Relaxed crystal structures

Mg2Co2In (P4/mbm), relaxed in r2SCAN:
{"group": "P4/mbm", "cell": {"a": 6.389, "c": 4.121}, "sites": [["Mg", "4g", 0.1662, 0.6662, 0], ["Co", "4h", 0.3782, 0.8782, 0.5], ["In", "2b", 0, 0, 0.5]]}

Zr2Co2In (P4/mbm), relaxed in revTPSS:
{"group": "P4/mbm", "cell": {"a": 7.114, "c": 3.258}, "sites": [["Zr", "4g", 0.1681, 0.6681, 0], ["Co", "4h", 0.373, 0.873, 0.5], ["In", "2b", 0, 0, 0.5]]}
